Relaxed structures: Pnma PtSi(101) on Cc Ga2Se3(010)

3 cells of PtSi(101) on 2 of Ga2Se3(010), with [10-1] along [101]; the film is strained by +0.2% and −4.8% in the plane and +1.8% along its normal. The learned potential PET-MAD placed the film on the substrate, for up to three pairs of terminations. DFT then relaxed up to 6 Å on each side of the interface, with the rest of the substrate held and the rest of the film rigid, and the same atoms of each slab alone.

The interface (32 Ga, 36 Pt, 48 Se and 36 Si atoms), relaxed in r2SCAN+rVV10:
152
Lattice="4.5158 6.3271 0 -8.7997 6.3271 0 0 0 48" pbc="T T F"
Se -4.457 5.337 6.681
Se 2.2 5.337 6.681
Se 0.116 2.292 6.834
Se -2.026 8.619 6.834
Ga -2.509 6.401 7.289
Ga 4.149 6.401 7.289
Ga -5.377 6.078 8.75
Ga 1.281 6.078 8.75
Se -5.508 8.562 8.666
Se 1.149 8.563 8.666
Ga -1.055 2.98 8.77
Ga -3.197 9.307 8.77
Se -1.085 5.409 8.955
Se -3.227 11.736 8.955
Ga -4.388 3.164 10.693
Ga -6.529 9.491 10.693
Se 0.042 2.112 10.783
Se -4.313 5.493 10.765
Se 2.345 5.493 10.765
Se -2.1 8.439 10.783
Se -7.608 5.497 12.646
Se -0.95 5.497 12.646
Se -5.435 8.437 12.626
Se 1.223 8.437 12.626
Ga -1.078 3.166 12.691
Ga -3.22 9.493 12.691
Se -4.448 5.426 14.508
Se 2.21 5.426 14.508
Ga -2.104 6.135 14.584
Ga -4.246 12.462 14.584
Se -0.048 2.263 14.731
Se -2.19 8.59 14.731
Ga -6.504 9.298 14.656
Ga 0.154 9.298 14.656
Ga -5.478 6.329 16.549
Ga 1.18 6.329 16.549
Se -3.208 2.333 16.593
Se -1.035 5.274 16.613
Se -5.35 8.66 16.593
Se -3.177 11.601 16.613
Se 0.121 2.333 18.479
Se -4.364 5.274 18.459
Se 2.294 5.274 18.459
Ga -2.149 6.329 18.523
Ga 4.509 6.329 18.523
Se -2.021 8.66 18.479
Se -5.519 8.59 20.341
Se 1.139 8.59 20.341
Ga -1.033 2.971 20.416
Ga -3.175 9.298 20.416
Ga -5.433 6.135 20.488
Ga 1.225 6.135 20.488
Se -1.119 5.426 20.563
Se -3.261 11.754 20.563
Se 0.036 2.11 22.445
Ga 2.251 3.166 22.381
Se -4.279 5.497 22.425
Se 2.379 5.497 22.425
Se -2.106 8.437 22.445
Ga 0.109 9.493 22.381
Se -7.416 5.468 24.314
Se -0.757 5.482 24.342
Se 1.176 8.519 24.349
Ga -1.084 3.173 24.35
Se -5.482 8.511 24.353
Ga -3.218 9.484 24.369
Se 2.433 5.636 26.099
Se -4.229 5.675 26.155
Ga 2.137 3.212 26.258
Ga -4.478 3.253 26.262
Ga -8.501 6.114 26.294
Ga -1.846 6.091 26.34
Se -0.075 2.238 26.387
Se -2.169 8.56 26.404
Se -7.202 5.194 28.133
Se -3.38 2.594 28.242
Se -0.478 5.122 28.164
Ga 1.646 6.505 28.249
Se -5.564 8.803 28.216
Ga -5.097 6.371 28.383
Si -2.684 8.33 30.145
Pt -0.42 8.665 30.419
Pt -3.978 6.472 30.549
Pt 2.633 6.511 30.516
Pt -6.886 8.693 30.499
Pt -3.121 10.61 30.481
Pt -1.056 4.464 30.57
Si -5.479 10.581 30.579
Si 0.246 6.41 30.658
Si -8.298 6.784 30.858
Si -2.32 2.514 31.142
Si -5.288 4.637 31.258
Si 0.24 3.094 31.991
Si -5.633 7.344 31.986
Si -2.694 5.2 32.067
Si -0.928 7.839 32.605
Si -3.73 9.853 32.633
Si 2.089 5.678 32.727
Pt -6.974 5.531 32.913
Pt -1.04 1.248 32.974
Pt -3.957 3.305 32.955
Pt -0.281 5.54 33.016
Pt -3.233 7.564 33.022
Pt -6.105 9.705 32.983
Pt 0.261 3.128 34.516
Pt -5.638 7.325 34.541
Pt -2.694 5.211 34.556
Pt 1.052 7.312 34.597
Pt -1.903 9.436 34.553
Pt -4.842 11.541 34.577
Si -2.111 2.893 34.727
Si -5.074 5.008 34.716
Si -8.001 7.123 34.722
Si -0.288 5.452 35.439
Si -3.221 7.561 35.439
Si -6.154 9.67 35.439
Si 2.343 6.055 36.197
Si -0.59 8.164 36.197
Si -3.523 10.273 36.197
Si -0.336 2.295 36.889
Si -3.269 4.404 36.889
Si -6.202 6.513 36.889
Pt 1.035 4.197 37.04
Pt -1.898 6.306 37.04
Pt -4.831 8.415 37.04
Pt -2.711 2.088 37.086
Pt -5.644 4.197 37.086
Pt -8.577 6.306 37.086
Pt -1.356 3.979 38.625
Pt -4.289 6.088 38.625
Pt 2.339 6.062 38.626
Pt -7.222 8.197 38.625
Pt -0.594 8.171 38.626
Pt -3.527 10.28 38.626
Si 0.003 5.9 38.989
Si -2.93 8.009 38.989
Si -5.863 10.118 38.989
Si -2.66 2.144 39.603
Si -5.593 4.253 39.603
Si -8.526 6.362 39.603
Si 0.003 2.784 40.42
Si -2.93 4.893 40.42
Si -5.863 7.002 40.42
Pt -0.525 5.156 41.136
Pt 3.199 7.247 41.084
Pt -3.458 7.265 41.136
Pt -6.391 9.374 41.136
Pt 0.266 9.356 41.084
Pt -2.667 11.465 41.084
Si 1.83 5.335 41.333
Si -1.104 7.444 41.333
Si -4.037 9.553 41.333

The strained slab of Pnma PtSi(101) alone (36 Pt and 36 Si atoms), relaxed in r2SCAN+rVV10:
72
Lattice="4.5158 6.3271 0 -8.7997 6.3271 0 0 0 25.6" pbc="T T F"
Si -2.715 8.274 6.966
Si 0.258 6.349 7.31
Si -5.5 10.491 7.301
Pt 2.625 6.429 7.524
Pt -0.49 8.601 7.508
Pt -3.128 10.481 7.496
Pt -4.022 6.463 7.609
Pt -1.082 4.4 7.659
Pt -6.919 8.601 7.658
Si -2.392 2.488 8.264
Si -5.334 4.627 8.336
Si -8.299 6.743 8.274
Si 0.242 3.118 9.094
Si -2.704 5.241 9.099
Si -5.606 7.326 9.094
Si 2.104 5.713 9.687
Si -0.874 7.808 9.681
Si -3.763 9.884 9.673
Pt -3.986 3.349 10.031
Pt -6.981 5.499 10.025
Pt -1.071 1.287 10.09
Pt -0.226 5.56 10.07
Pt -3.192 7.629 10.101
Pt -6.099 9.781 10.069
Pt 0.281 3.175 11.618
Pt -2.667 5.252 11.611
Pt -5.613 7.369 11.608
Pt 1.051 7.369 11.671
Pt -1.88 9.486 11.653
Pt -4.821 11.593 11.67
Si -2.097 2.947 11.803
Si -5.039 5.057 11.798
Si -7.977 7.174 11.802
Si -0.269 5.501 12.503
Si -3.203 7.61 12.503
Si -6.136 9.719 12.503
Si 2.362 6.104 13.262
Si -0.571 8.213 13.262
Si -3.504 10.322 13.262
Si -0.317 2.344 13.954
Si -3.25 4.453 13.954
Si -6.184 6.562 13.954
Pt 1.054 4.246 14.104
Pt -1.879 6.355 14.104
Pt -4.812 8.464 14.104
Pt -2.692 2.137 14.15
Pt -5.625 4.247 14.15
Pt -8.558 6.356 14.15
Pt -1.337 4.028 15.69
Pt -4.27 6.137 15.69
Pt 2.358 6.111 15.691
Pt -7.204 8.246 15.69
Pt -0.575 8.22 15.691
Pt -3.509 10.329 15.691
Si 0.022 5.949 16.053
Si -2.911 8.058 16.053
Si -5.844 10.167 16.053
Si -2.641 2.193 16.667
Si -5.574 4.302 16.667
Si -8.507 6.411 16.667
Si 0.022 2.833 17.484
Si -2.911 4.942 17.484
Si -5.845 7.051 17.484
Pt -1.298 0.969 18.149
Pt -4.231 3.078 18.149
Pt -7.164 5.187 18.149
Pt -0.506 5.205 18.201
Pt -3.439 7.314 18.201
Pt -6.372 9.423 18.201
Si 1.848 5.385 18.397
Si -1.085 7.494 18.397
Si -4.018 9.603 18.397
